Relaxed structures from a DFT study of a Si dangling bond (backed by two N and one O) near the interface of Si4O5N2 on Si(001)

They can include metastable forms and reference structures, such as a clean host or a free molecule. Learned potentials proposed many of the starting structures, and made any amorphous part.

A reaction's end (H8N23O54Si154, net moment 1 μB), relaxed in r2SCAN:
239
Lattice="11.5491 0 0 0 11.5491 0 -0.5436 -0.5228 28.8671" pbc="T T T"
O 10.919 7.29 0.171
O 0.404 11.338 0.28
O 3.306 11.311 0.306
Si 10.312 11.412 0.506
Si 9.3 3.832 0.57
O 5.16 6.016 0.58
Si 4.575 7.524 0.646
Si 4.946 11.248 0.633
Si 2.197 3.549 0.657
Si 5.196 3.277 0.833
Si 9.477 7.44 1.024
Si 2.277 7.574 1.013
Si 1.85 11.34 1.112
Si 9.562 1.778 1.808
O 5.574 8.071 1.808
Si 5.476 5.231 2.034
Si 1.792 5.513 2.02
Si 9.553 9.577 1.964
Si 5.487 1.449 2.134
Si 1.838 1.815 2.225
Si 9.38 5.5 2.231
Si 5.541 9.654 2.283
Si 1.82 9.412 2.372
Si 7.586 1.711 3.258
Si 11.355 1.846 3.407
Si 11.405 5.547 3.428
Si 7.39 5.595 3.416
Si 7.618 9.643 3.391
Si 3.651 5.55 3.499
Si 11.342 9.443 3.512
Si 3.696 1.714 3.626
Si 3.692 9.551 3.731
Si 7.491 3.638 4.734
Si 7.499 7.599 4.707
Si 7.584 -0.075 4.818
Si 11.353 7.487 4.814
Si 11.364 11.435 4.782
Si 3.698 3.676 4.911
Si 11.377 3.69 4.857
Si 3.696 7.501 4.872
Si 3.644 11.433 5.044
Si 9.407 7.52 6.139
Si 1.744 3.672 6.232
Si 5.64 3.663 6.215
Si 9.411 3.689 6.159
Si 1.734 7.522 6.186
Si 5.638 7.544 6.184
Si 1.67 11.419 6.248
Si 5.657 11.415 6.219
Si 9.478 11.43 6.191
Si 9.418 5.616 7.537
Si 1.708 9.461 7.533
Si 5.614 9.471 7.548
Si 9.442 9.467 7.506
Si 1.724 1.769 7.603
Si 5.621 1.756 7.59
Si 9.452 1.782 7.564
Si 1.74 5.615 7.573
Si 5.642 5.614 7.55
Si 3.674 1.742 8.917
Si 7.534 1.748 8.938
Si 11.364 1.768 8.948
Si 3.692 5.622 8.916
Si 7.53 5.618 8.945
Si 11.352 5.618 8.924
Si 3.646 9.483 8.872
Si 7.536 9.48 8.906
Si 11.355 9.475 8.902
Si -0.179 -0.168 10.307
Si 3.652 -0.178 10.282
Si 7.519 -0.17 10.317
Si -0.173 3.68 10.29
Si 3.676 3.664 10.26
Si 7.517 3.669 10.273
Si -0.178 7.575 10.27
Si 3.654 7.583 10.256
Si 7.528 7.572 10.276
Si 1.764 3.645 11.638
Si 9.437 3.626 11.609
Si 5.591 3.671 11.621
Si 5.579 7.649 11.603
Si 9.459 7.598 11.623
Si 1.755 -0.178 11.684
Si 5.558 -0.169 11.655
Si 9.453 -0.161 11.676
Si 1.742 7.55 11.65
Si 9.487 5.598 12.827
Si 5.531 5.68 12.836
Si 5.551 1.747 13.013
Si 1.745 5.579 12.959
Si 1.738 1.743 13.066
Si 9.435 1.749 13.057
Si 1.792 9.455 13.071
Si 5.606 9.516 13.101
Si 9.445 9.489 13.067
Si 7.517 5.743 14.017
Si -0.221 5.433 14.257
Si 3.688 5.661 14.304
Si 7.468 1.713 14.382
Si 3.669 1.802 14.443
Si -0.16 9.412 14.401
Si -0.196 1.697 14.45
Si 3.7 9.458 14.517
Si 7.55 9.625 14.502
Si 7.316 3.845 15.291
Si -0.137 7.36 15.539
Si 7.535 7.534 15.533
Si -0.208 -0.253 15.822
Si 3.725 -0.113 15.825
Si -0.271 3.605 15.839
Si 3.599 3.798 15.751
Si 3.711 7.474 15.855
Si 7.606 -0.028 16.059
Si 9.058 3.843 16.744
Si 5.608 4.441 16.797
Si 9.462 7.079 16.763
Si 5.779 6.789 16.852
Si 1.676 6.868 16.925
Si 1.73 0.171 17.025
H 1.711 1.669 17.068
Si 1.69 4.371 17.062
Si 5.569 -0.047 17.317
N 9.268 5.419 17.413
Si 9.651 -0.053 17.482
O 8.285 2.769 17.808
O 1.374 7.843 18.239
O 5.365 10.119 18.266
N 5.629 1.351 18.442
O 6.022 3.982 18.383
O 6.357 7.017 18.41
N 9.701 7.621 18.437
O 10.215 1.101 18.55
O 9.414 10.234 18.501
Si 6.878 2.61 18.615
O 1.971 3.722 18.566
Si 9.687 5.983 18.936
Si 1.822 -0.057 19.355
Si 9.367 8.934 19.447
O 11.114 5.44 19.472
N 3.537 -0.11 19.648
O 3.42 8.636 19.629
Si 4.41 9.946 19.585
Si 1.786 8.369 19.696
Si 4.521 1.319 19.8
Si 7.206 7.053 19.765
Si 10.847 1.317 20.042
N 1.026 1.485 19.963
Si 1.901 3.035 20.032
O 7.363 2.338 20.132
N 8.454 5.886 20.122
N 7.77 8.633 20.085
N 1.169 9.981 20.061
H 4.91 7.072 20.423
H 5.534 5.554 20.47
N 3.471 2.533 20.583
O 1.351 7.09 20.694
O 7.527 -0.304 20.81
Si 0.428 5.695 20.827
N 5.708 6.521 20.757
O 10.351 9.023 20.784
O 10.59 -0.008 20.928
O 10.122 2.501 20.898
O 5.389 9.655 20.856
O 1.306 4.291 20.989
Si 6.994 9.752 21.111
Si 7.022 1.189 21.245
Si -0.113 10.194 21.194
N 5.343 1.143 21.36
Si 8.997 5.645 21.744
H 5.689 6.581 21.783
N 10.723 5.879 22.032
H 2.861 0.533 22.096
Si 3.855 1.607 22.086
O 8.594 4.157 22.229
Si 9.235 2.67 22.268
O 7.979 1.648 22.464
O 8.03 6.716 22.506
O 7.319 9.305 22.649
O 0.539 10.37 22.676
O 5.663 7.436 23.372
Si 7.267 7.852 23.364
O 10.162 2.458 23.563
O 3.942 2.049 23.652
Si 10.95 6.166 23.725
H 1.129 4.623 23.786
O 10.8 7.748 24.077
Si 1.008 10.898 24.167
N 0.848 5.45 24.299
O 3.243 8.095 24.322
O 2.518 -0.067 24.37
H 7.13 4.303 24.398
O 9.614 5.543 24.428
O 0.057 0.569 24.616
Si 4.713 7.517 24.709
Si 3.584 1.039 24.926
Si 10.486 1.679 24.943
N 7.853 7.75 24.947
N 0.88 9.488 25.122
N 7.105 4.955 25.168
Si 8.384 6.074 25.345
O 4.92 0.268 25.417
O 4.609 6.024 25.358
Si 10.909 8.76 25.354
O 9.793 9.922 25.428
Si 2.201 8.506 25.53
O 9.21 0.927 25.596
N 5.39 8.62 25.826
O 11.003 2.803 25.967
Si 1.346 5.543 25.96
N 7.277 10.555 26.027
O 3.03 1.949 26.138
Si 7.068 8.838 26.066
Si 5.732 5.137 26.175
O 1.808 7.075 26.179
Si 8.905 11.023 26.25
O 2.48 4.467 26.376
O 2.968 9.384 26.634
Si 5.932 -0.079 26.661
O 10.884 7.915 26.724
N 5.097 3.67 26.792
Si 3.401 3.287 27.022
N 0.009 5.257 27.008
N 8.88 6.151 26.956
Si 4.453 9.103 27.18
O 6.492 1.302 27.294
Si -0.39 3.615 27.355
O 6.3 6.048 27.401
Si 10.469 6.512 27.441
O 7.465 8.378 27.571
O 9.233 11.014 27.834
Si 6.08 2.751 27.938
N 5.103 10.536 27.88
Si 7.633 6.788 27.971
O 0.737 2.828 28.185
O 4.359 7.87 28.198
O 9.892 3.589 28.317
O 7.439 3.45 28.462
H 1.223 7.294 28.52
N 3.193 2.987 28.729

A reaction's end (H8N23O54Si154, net moment 1 μB), relaxed in r2SCAN:
239
Lattice="11.5491 0 0 0 11.5491 0 -0.5436 -0.5228 28.8671" pbc="T T T"
O 10.916 7.293 0.167
O 0.397 11.348 0.301
O 3.306 11.323 0.33
Si 10.303 11.418 0.501
Si 9.298 3.84 0.566
O 5.147 6.022 0.592
Si 4.947 11.255 0.636
Si 2.191 3.554 0.653
Si 4.569 7.533 0.661
Si 5.19 3.28 0.826
Si 9.474 7.445 1.011
Si 2.269 7.584 1.016
Si 1.846 11.349 1.123
Si 9.56 1.787 1.81
O 5.553 8.067 1.846
Si 5.469 5.232 2.036
Si 1.79 5.521 2.021
Si 9.552 9.579 1.961
Si 5.484 1.458 2.14
Si 1.835 1.825 2.232
Si 9.38 5.51 2.228
Si 5.535 9.66 2.291
Si 1.816 9.419 2.378
Si 7.584 1.718 3.263
Si 11.351 1.856 3.411
Si 7.389 5.599 3.413
Si 11.403 5.554 3.428
Si 7.617 9.648 3.39
Si 3.647 5.556 3.503
Si 11.337 9.452 3.513
Si 3.694 1.722 3.632
Si 3.687 9.562 3.739
Si 7.495 3.646 4.733
Si 7.497 7.604 4.702
Si 7.581 -0.069 4.817
Si 11.353 7.494 4.81
Si 11.36 11.445 4.78
Si 3.697 3.684 4.914
Si 11.376 3.699 4.859
Si 3.696 7.508 4.872
Si 3.639 11.444 5.049
Si 9.405 7.527 6.134
Si 9.475 -0.11 6.19
Si 1.744 3.68 6.234
Si 5.641 3.669 6.213
Si 9.412 3.697 6.161
Si 1.733 7.529 6.184
Si 5.638 7.551 6.182
Si 1.665 11.431 6.249
Si 5.655 11.422 6.218
Si 9.416 5.625 7.539
Si 1.706 9.471 7.53
Si 5.615 9.477 7.548
Si 9.442 9.474 7.506
Si 1.723 1.777 7.606
Si 5.623 1.763 7.59
Si 9.452 1.789 7.567
Si 1.742 5.625 7.575
Si 5.646 5.622 7.551
Si 3.676 1.75 8.916
Si 7.534 1.756 8.939
Si 11.365 1.776 8.949
Si 3.694 5.629 8.913
Si 7.531 5.626 8.947
Si 11.352 5.628 8.922
Si 3.645 9.493 8.866
Si 7.536 9.487 8.906
Si 11.356 9.482 8.898
Si 3.657 7.594 10.249
Si -0.175 -0.162 10.303
Si 3.656 -0.17 10.278
Si 7.522 -0.162 10.315
Si -0.174 3.689 10.286
Si 3.679 3.672 10.257
Si 7.52 3.677 10.273
Si -0.175 7.585 10.266
Si 7.529 7.58 10.276
Si 9.44 3.634 11.607
Si 1.766 3.654 11.634
Si 5.593 3.68 11.623
Si 9.463 7.605 11.621
Si 5.579 7.659 11.603
Si 1.759 -0.172 11.681
Si 5.561 -0.16 11.655
Si 9.458 -0.155 11.673
Si 1.744 7.558 11.65
Si 9.493 5.605 12.823
Si 5.533 5.691 12.837
Si 5.558 1.756 13.015
Si 1.753 5.585 12.958
Si 1.739 1.751 13.061
Si 9.441 1.756 13.053
Si 1.798 9.463 13.074
Si 5.61 9.524 13.102
Si 9.451 9.497 13.064
Si 7.525 5.759 14.008
Si -0.215 5.436 14.247
Si 3.692 5.671 14.302
Si -0.192 1.701 14.446
Si 7.477 1.721 14.378
Si 3.668 1.81 14.436
Si -0.156 9.417 14.397
Si 3.707 9.462 14.518
Si 7.556 9.631 14.495
Si 7.331 3.859 15.276
Si -0.132 7.362 15.528
Si 7.544 7.541 15.53
Si 3.609 3.807 15.745
Si -0.202 -0.248 15.82
Si 3.724 -0.103 15.818
Si -0.267 3.611 15.835
Si 3.729 7.477 15.86
Si 7.609 -0.019 16.056
Si 9.064 3.861 16.745
Si 5.624 4.449 16.788
Si 9.474 7.087 16.772
Si 5.798 6.806 16.88
Si 1.682 6.881 16.925
Si 1.734 0.172 17.026
H 1.717 1.671 17.036
Si 1.7 4.372 17.065
Si 5.567 -0.043 17.315
N 9.284 5.431 17.409
Si 9.655 -0.056 17.491
O 8.3 2.757 17.773
O 1.369 7.846 18.228
O 5.35 10.115 18.224
O 6.046 3.958 18.334
N 5.636 1.349 18.427
O 6.401 7.061 18.38
N 9.754 7.641 18.413
O 10.23 1.103 18.538
O 9.405 10.233 18.488
Si 6.897 2.599 18.602
O 1.975 3.713 18.553
Si 9.695 6.011 18.945
Si 1.828 -0.05 19.362
Si 9.341 8.922 19.44
O 11.131 5.452 19.455
N 3.543 -0.099 19.619
O 3.406 8.663 19.581
Si 4.414 9.947 19.566
Si 1.79 8.378 19.689
Si 4.529 1.324 19.793
Si 7.1 7 19.845
Si 10.854 1.323 20.04
N 1.032 1.49 19.953
Si 1.912 3.04 20.032
O 7.407 2.296 20.099
N 8.484 5.915 20.121
N 7.767 8.612 20.06
N 1.167 9.991 20.055
H 4.876 6.779 20.453
N 3.474 2.527 20.574
O 1.35 7.103 20.683
O 7.546 -0.327 20.812
Si 0.433 5.703 20.819
N 5.791 6.513 20.783
O 10.347 9.027 20.77
O 5.385 9.721 20.835
O 10.593 -0.001 20.924
O 10.136 2.509 20.89
O 1.314 4.298 20.977
Si 6.992 9.72 21.085
Si 7.045 1.167 21.23
Si -0.122 10.192 21.185
N 5.363 1.156 21.341
Si 8.998 5.648 21.729
H 5.77 6.315 21.764
N 10.735 5.874 22.031
H 2.897 0.532 22.094
Si 3.881 1.619 22.079
H 5.587 4.018 22.113
O 8.613 4.159 22.233
Si 9.242 2.674 22.26
O 7.994 1.644 22.45
O 8.063 6.697 22.551
O 7.297 9.286 22.634
O 0.531 10.364 22.673
Si 7.24 7.834 23.346
O 5.652 7.429 23.426
O 10.17 2.453 23.556
O 3.951 2.045 23.654
Si 10.951 6.168 23.719
H 1.214 4.701 23.752
O 10.796 7.753 24.071
Si 1.004 10.892 24.161
H 7.063 4.387 24.346
N 0.853 5.466 24.308
O 2.514 -0.069 24.371
O 3.231 8.102 24.354
O 9.635 5.544 24.459
O 0.054 0.561 24.62
Si 4.703 7.521 24.73
Si 3.581 1.037 24.919
Si 10.486 1.677 24.934
N 7.849 7.76 24.942
N 0.875 9.49 25.132
N 7.098 4.965 25.175
Si 8.381 6.089 25.332
Si 10.901 8.761 25.345
O 4.913 0.268 25.429
O 4.585 6.034 25.404
O 9.789 9.926 25.432
O 9.208 0.933 25.599
Si 2.191 8.51 25.555
N 5.381 8.627 25.85
O 11.006 2.794 25.969
Si 1.343 5.551 25.964
N 7.274 10.559 26.035
O 3.028 1.95 26.137
Si 7.064 8.839 26.058
Si 5.727 5.149 26.183
O 1.802 7.08 26.216
Si 8.902 11.028 26.244
O 2.47 4.468 26.391
Si 5.931 -0.076 26.662
O 10.872 7.917 26.72
O 2.954 9.385 26.669
N 5.092 3.674 26.799
Si 3.397 3.288 27.015
N 0.002 5.258 27.011
N 8.867 6.151 26.956
Si 4.448 9.113 27.193
O 6.492 1.305 27.303
Si -0.398 3.617 27.345
O 6.291 6.039 27.43
Si 10.457 6.513 27.43
O 7.461 8.384 27.572
O 9.231 11.024 27.835
Si 6.075 2.755 27.933
N 5.099 10.549 27.894
Si 7.627 6.795 27.963
O 0.718 2.829 28.198
O 4.37 7.896 28.235
O 9.882 3.588 28.311
O 7.425 3.454 28.484
H 1.211 7.306 28.526
N 3.185 2.986 28.73

A reaction's end (H8N23O54Si154, net moment 1 μB), relaxed in r2SCAN:
239
Lattice="11.5491 0 0 0 11.5491 0 -0.5436 -0.5228 28.8671" pbc="T T T"
O 10.919 7.289 0.171
O 0.404 11.338 0.28
O 3.307 11.31 0.307
Si 10.312 11.411 0.506
Si 9.3 3.832 0.569
O 5.16 6.015 0.579
Si 4.575 7.523 0.646
Si 4.946 11.248 0.633
Si 2.197 3.55 0.658
Si 5.196 3.277 0.833
Si 9.477 7.44 1.024
Si 2.277 7.574 1.013
Si 1.85 11.339 1.112
Si 9.562 1.778 1.808
O 5.574 8.07 1.809
Si 5.476 5.231 2.034
Si 1.792 5.513 2.021
Si 9.554 9.576 1.964
Si 5.487 1.449 2.134
Si 1.838 1.814 2.225
Si 9.381 5.499 2.231
Si 5.541 9.654 2.283
Si 1.82 9.412 2.372
Si 7.586 1.711 3.258
Si 11.355 1.846 3.407
Si 11.405 5.547 3.428
Si 7.39 5.594 3.416
Si 7.618 9.642 3.391
Si 3.651 5.549 3.5
Si 11.342 9.443 3.512
Si 3.696 1.714 3.626
Si 3.692 9.55 3.731
Si 7.491 3.638 4.734
Si 7.499 7.598 4.707
Si 7.584 -0.075 4.818
Si 11.353 7.486 4.814
Si 11.364 11.435 4.782
Si 3.698 3.675 4.911
Si 11.377 3.689 4.857
Si 3.697 7.5 4.872
Si 3.644 11.433 5.044
Si 9.407 7.519 6.138
Si 1.744 3.672 6.232
Si 5.641 3.663 6.215
Si 9.411 3.689 6.159
Si 1.734 7.522 6.186
Si 5.639 7.544 6.184
Si 1.67 11.419 6.248
Si 5.657 11.415 6.219
Si 9.478 11.43 6.191
Si 5.642 5.614 7.55
Si 9.418 5.615 7.537
Si 1.708 9.461 7.533
Si 5.614 9.47 7.548
Si 9.442 9.466 7.506
Si 1.724 1.768 7.603
Si 5.621 1.756 7.59
Si 9.452 1.782 7.564
Si 1.74 5.615 7.573
Si 3.674 1.741 8.917
Si 7.534 1.748 8.937
Si 11.364 1.767 8.948
Si 3.692 5.621 8.916
Si 7.53 5.618 8.945
Si 11.352 5.618 8.924
Si 3.646 9.483 8.871
Si 7.536 9.479 8.906
Si 11.355 9.474 8.902
Si -0.179 -0.168 10.307
Si 3.652 -0.178 10.282
Si 7.519 -0.171 10.317
Si -0.173 3.68 10.29
Si 3.676 3.664 10.26
Si 7.517 3.669 10.273
Si -0.178 7.575 10.27
Si 3.654 7.583 10.256
Si 7.528 7.572 10.276
Si 1.764 3.644 11.637
Si 9.437 3.626 11.608
Si 5.59 3.671 11.621
Si 5.579 7.649 11.603
Si 9.459 7.597 11.623
Si 1.755 -0.178 11.684
Si 5.558 -0.169 11.655
Si 9.453 -0.161 11.676
Si 1.742 7.55 11.65
Si 9.487 5.598 12.827
Si 5.53 5.68 12.836
Si 5.551 1.747 13.013
Si 1.745 5.579 12.959
Si 1.738 1.743 13.066
Si 9.435 1.749 13.057
Si 1.792 9.455 13.071
Si 5.606 9.516 13.101
Si 9.445 9.49 13.067
Si 7.517 5.743 14.017
Si -0.221 5.433 14.257
Si 3.688 5.661 14.303
Si 7.468 1.713 14.382
Si 3.669 1.802 14.443
Si -0.16 9.412 14.401
Si -0.196 1.697 14.45
Si 3.7 9.458 14.517
Si 7.55 9.625 14.502
Si 7.315 3.845 15.291
Si -0.137 7.36 15.538
Si 7.535 7.535 15.533
Si -0.208 -0.252 15.822
Si 3.725 -0.113 15.825
Si -0.271 3.605 15.839
Si 3.599 3.798 15.751
Si 3.711 7.474 15.854
Si 7.606 -0.028 16.059
Si 9.058 3.844 16.744
Si 5.608 4.442 16.797
Si 9.462 7.08 16.762
Si 5.779 6.79 16.852
Si 1.676 6.869 16.925
Si 1.73 0.172 17.025
H 1.711 1.669 17.068
Si 1.69 4.371 17.062
Si 5.569 -0.047 17.317
N 9.268 5.42 17.412
Si 9.651 -0.053 17.482
O 8.285 2.769 17.808
O 1.374 7.843 18.239
O 5.365 10.12 18.266
N 5.629 1.351 18.442
O 6.022 3.983 18.383
O 6.357 7.018 18.41
N 9.701 7.622 18.437
O 9.414 10.235 18.501
O 10.215 1.101 18.55
Si 6.878 2.61 18.615
O 1.971 3.722 18.566
Si 9.688 5.983 18.936
Si 1.822 -0.057 19.355
Si 9.367 8.934 19.446
O 11.114 5.441 19.472
N 3.537 -0.11 19.648
O 3.42 8.636 19.628
Si 4.41 9.946 19.585
Si 1.786 8.369 19.696
Si 4.521 1.319 19.8
Si 7.207 7.053 19.764
Si 10.847 1.318 20.042
N 1.026 1.486 19.963
Si 1.901 3.035 20.032
O 7.363 2.338 20.133
N 8.454 5.886 20.122
N 7.77 8.634 20.085
N 1.169 9.981 20.06
H 4.91 7.071 20.425
H 5.535 5.554 20.468
N 3.471 2.533 20.583
O 1.351 7.09 20.693
O 7.527 -0.304 20.81
Si 0.428 5.695 20.827
N 5.709 6.52 20.756
O 10.351 9.023 20.784
O 10.59 -0.008 20.928
O 10.122 2.501 20.898
O 5.389 9.654 20.856
O 1.306 4.291 20.989
Si 6.994 9.752 21.111
Si 7.021 1.189 21.245
Si -0.113 10.194 21.193
N 5.343 1.143 21.359
Si 8.997 5.646 21.744
H 5.691 6.577 21.783
N 10.723 5.879 22.032
H 2.86 0.534 22.096
Si 3.854 1.607 22.086
O 8.594 4.158 22.229
Si 9.235 2.671 22.268
O 7.979 1.649 22.464
O 8.029 6.716 22.506
O 7.319 9.305 22.649
O 0.54 10.369 22.675
O 5.663 7.437 23.372
Si 7.266 7.852 23.364
O 10.161 2.459 23.563
O 3.942 2.049 23.652
Si 10.95 6.166 23.725
H 1.129 4.623 23.786
O 10.799 7.748 24.077
Si 1.008 10.897 24.166
N 0.848 5.451 24.299
O 3.243 8.095 24.323
O 2.518 -0.067 24.37
H 7.13 4.302 24.399
O 9.613 5.543 24.428
O 0.056 0.568 24.614
Si 4.713 7.518 24.709
Si 3.584 1.039 24.926
Si 10.486 1.679 24.943
N 7.853 7.75 24.947
N 0.88 9.488 25.122
N 7.105 4.956 25.167
Si 8.384 6.075 25.344
O 4.92 0.268 25.417
O 4.609 6.024 25.358
Si 10.909 8.761 25.354
O 9.792 9.922 25.428
Si 2.201 8.506 25.53
O 9.21 0.928 25.597
N 5.39 8.62 25.826
O 11.006 2.802 25.967
Si 1.346 5.543 25.96
N 7.277 10.555 26.027
O 3.029 1.949 26.138
Si 7.068 8.838 26.065
Si 5.731 5.138 26.175
O 1.807 7.075 26.179
Si 8.905 11.023 26.25
O 2.48 4.467 26.376
O 2.967 9.383 26.634
Si 5.932 -0.079 26.661
O 10.884 7.915 26.724
N 5.096 3.67 26.792
Si 3.4 3.287 27.022
N 0.008 5.256 27.008
N 8.879 6.151 26.956
Si 4.453 9.103 27.18
O 6.492 1.302 27.294
Si -0.39 3.614 27.354
O 6.299 6.048 27.401
Si 10.469 6.512 27.441
O 7.465 8.379 27.571
O 9.233 11.014 27.834
Si 6.079 2.752 27.939
N 5.103 10.536 27.88
Si 7.633 6.788 27.971
O 0.736 2.829 28.187
O 4.36 7.871 28.198
O 9.89 3.588 28.315
O 7.438 3.451 28.463
H 1.223 7.294 28.52
N 3.193 2.987 28.729

A reaction's end (H8N23O54Si154, net moment 1 μB), relaxed in r2SCAN:
239
Lattice="11.5491 0 0 0 11.5491 0 -0.5436 -0.5228 28.8671" pbc="T T T"
O 10.91 7.285 0.161
O 0.391 11.341 0.295
O 3.3 11.316 0.324
Si 10.297 11.411 0.495
Si 2.185 3.548 0.647
Si 9.292 3.833 0.56
O 5.141 6.015 0.586
Si 4.941 11.248 0.63
Si 4.563 7.526 0.655
Si 5.183 3.273 0.82
Si 9.468 7.438 1.006
Si 2.263 7.577 1.009
Si 1.84 11.342 1.117
Si 9.554 1.78 1.804
O 5.547 8.06 1.84
Si 5.463 5.225 2.03
Si 1.784 5.514 2.015
Si 9.546 9.572 1.955
Si 5.478 1.451 2.134
Si 1.829 1.818 2.227
Si 9.375 5.503 2.222
Si 5.529 9.653 2.285
Si 1.81 9.412 2.372
Si 7.578 1.712 3.257
Si 11.345 1.849 3.405
Si 11.397 5.547 3.422
Si 7.383 5.593 3.407
Si 7.611 9.641 3.384
Si 3.641 5.55 3.497
Si 11.331 9.445 3.507
Si 3.688 1.715 3.626
Si 3.681 9.555 3.733
Si 7.489 3.639 4.727
Si 7.491 7.597 4.696
Si 7.575 -0.076 4.811
Si 11.347 7.488 4.804
Si 11.354 11.438 4.774
Si 3.691 3.677 4.908
Si 11.37 3.692 4.853
Si 3.69 7.502 4.866
Si 3.633 11.437 5.043
Si 9.399 7.521 6.128
Si 1.738 3.673 6.228
Si 5.636 3.662 6.207
Si 9.406 3.69 6.155
Si 1.727 7.523 6.177
Si 5.632 7.544 6.176
Si 1.659 11.424 6.243
Si 5.649 11.415 6.212
Si 9.469 11.432 6.184
Si 5.64 5.615 7.545
Si 9.41 5.618 7.533
Si 1.7 9.464 7.524
Si 5.609 9.471 7.542
Si 9.436 9.468 7.5
Si 1.717 1.77 7.599
Si 5.618 1.756 7.584
Si 9.446 1.783 7.561
Si 1.736 5.618 7.569
Si 3.67 1.743 8.91
Si 7.528 1.749 8.933
Si 11.359 1.769 8.943
Si 3.688 5.622 8.907
Si 7.525 5.619 8.941
Si 11.346 5.621 8.916
Si 3.639 9.486 8.86
Si 7.53 9.48 8.9
Si 11.35 9.475 8.892
Si 3.651 7.587 10.243
Si -0.181 -0.169 10.297
Si 3.65 -0.177 10.272
Si 7.516 -0.169 10.309
Si -0.179 3.682 10.28
Si 3.674 3.665 10.251
Si 7.514 3.671 10.267
Si -0.181 7.578 10.26
Si 7.524 7.573 10.27
Si 5.555 -0.167 11.649
Si 1.761 3.647 11.628
Si 9.434 3.627 11.601
Si 5.587 3.673 11.617
Si 1.738 7.551 11.644
Si 9.457 7.598 11.616
Si 5.574 7.652 11.597
Si 1.754 -0.178 11.675
Si 9.452 -0.162 11.667
Si 9.487 5.598 12.816
Si 5.528 5.684 12.831
Si 5.552 1.749 13.009
Si 9.435 1.749 13.046
Si 1.747 5.578 12.952
Si 1.733 1.744 13.054
Si 1.792 9.456 13.068
Si 5.604 9.517 13.096
Si 9.445 9.49 13.058
Si 7.52 5.752 14.002
Si -0.221 5.43 14.241
Si 3.686 5.664 14.296
Si -0.198 1.694 14.44
Si 7.471 1.714 14.372
Si 3.662 1.803 14.43
Si -0.162 9.411 14.391
Si 3.701 9.455 14.512
Si 7.55 9.624 14.489
Si 7.325 3.852 15.27
Si -0.138 7.355 15.522
Si 7.538 7.535 15.524
Si 3.603 3.8 15.739
Si -0.208 -0.255 15.814
Si 3.719 -0.11 15.812
Si -0.273 3.604 15.829
Si 3.723 7.47 15.854
Si 7.603 -0.026 16.05
Si 9.058 3.854 16.74
Si 5.617 4.441 16.782
Si 9.468 7.081 16.765
Si 5.792 6.798 16.874
Si 1.676 6.874 16.919
Si 1.728 0.165 17.02
H 1.711 1.664 17.03
Si 1.694 4.366 17.058
Si 5.561 -0.05 17.309
N 9.278 5.424 17.402
Si 9.649 -0.063 17.485
O 8.294 2.751 17.767
O 1.363 7.839 18.222
O 5.344 10.108 18.218
O 6.04 3.951 18.327
N 5.63 1.342 18.421
O 6.395 7.051 18.374
N 9.748 7.634 18.406
O 10.224 1.096 18.532
O 1.97 3.707 18.547
O 9.399 10.226 18.482
Si 6.891 2.592 18.596
Si 9.69 6.004 18.938
Si 1.822 -0.057 19.356
O 11.125 5.446 19.448
Si 9.335 8.915 19.434
N 3.537 -0.106 19.613
O 3.4 8.656 19.575
Si 4.407 9.941 19.56
Si 1.783 8.372 19.683
Si 4.523 1.317 19.787
Si 7.093 6.993 19.839
N 1.026 1.484 19.947
Si 10.848 1.316 20.034
Si 1.906 3.034 20.026
N 1.161 9.984 20.048
O 7.401 2.29 20.094
N 8.479 5.908 20.115
N 7.761 8.605 20.054
H 4.87 6.763 20.436
N 3.468 2.521 20.568
O 1.344 7.096 20.677
O 7.54 -0.334 20.807
Si 0.426 5.697 20.813
N 5.784 6.508 20.776
O 10.341 9.02 20.764
O 5.379 9.714 20.83
O 10.588 -0.008 20.918
O 10.13 2.502 20.884
O 1.308 4.291 20.97
Si 6.985 9.713 21.079
Si 7.039 1.16 21.224
Si -0.128 10.185 21.179
N 5.356 1.149 21.335
Si 8.992 5.641 21.723
H 5.756 6.323 21.76
N 10.728 5.867 22.025
H 2.89 0.527 22.088
Si 3.875 1.613 22.073
H 5.582 4.015 22.105
O 8.607 4.152 22.226
Si 9.236 2.668 22.254
O 7.988 1.637 22.444
O 8.056 6.691 22.544
O 7.291 9.279 22.628
O 0.525 10.357 22.667
Si 7.234 7.828 23.341
O 5.647 7.422 23.42
O 3.945 2.039 23.648
O 10.164 2.447 23.55
H 1.207 4.693 23.746
Si 10.944 6.161 23.713
O 10.79 7.746 24.065
Si 0.999 10.885 24.154
H 7.057 4.382 24.339
N 0.847 5.459 24.302
O 3.225 8.095 24.348
O 2.508 -0.076 24.365
O 9.628 5.537 24.453
O 0.048 0.554 24.612
Si 4.697 7.514 24.724
Si 3.575 1.031 24.913
Si 10.48 1.67 24.928
N 7.844 7.754 24.936
N 0.869 9.484 25.126
N 7.091 4.958 25.169
Si 8.374 6.082 25.326
Si 10.895 8.754 25.339
O 4.907 0.261 25.423
O 4.579 6.027 25.398
O 9.783 9.919 25.427
Si 2.186 8.503 25.549
O 9.202 0.926 25.592
N 5.375 8.62 25.845
O 11.001 2.787 25.963
Si 1.337 5.544 25.958
N 7.268 10.553 26.029
O 3.022 1.943 26.131
Si 7.058 8.832 26.052
Si 5.72 5.142 26.177
O 1.796 7.073 26.209
Si 8.896 11.022 26.238
O 2.464 4.461 26.385
Si 5.925 -0.082 26.657
O 10.867 7.91 26.714
O 2.948 9.377 26.663
N 5.086 3.668 26.794
N 8.861 6.144 26.95
Si 3.391 3.28 27.009
N -0.005 5.251 27.005
Si 4.442 9.106 27.187
O 6.486 1.298 27.298
Si -0.404 3.609 27.339
O 6.285 6.032 27.424
Si 10.451 6.506 27.424
O 7.455 8.377 27.567
O 9.225 11.017 27.829
Si 6.069 2.748 27.927
N 5.093 10.542 27.888
Si 7.62 6.788 27.957
O 0.711 2.823 28.193
O 4.364 7.889 28.229
O 9.875 3.581 28.305
O 7.418 3.447 28.479
H 1.205 7.299 28.52
N 3.179 2.979 28.724
